Relaxed crystal structures

Mg3Rh4B2 (Cmmm), relaxed in r2SCAN:
{"group": "Cmmm", "cell": {"a": 3.121, "b": 24.24, "c": 3.032}, "sites": [["Mg", "2a", 0, 0, 0], ["Mg", "4i", 0, 0.1251, 0], ["Rh", "4j", 0, 0.4362, 0.5], ["Rh", "4j", 0, 0.2993, 0.5], ["B", "4i", 0, 0.2305, 0]]}
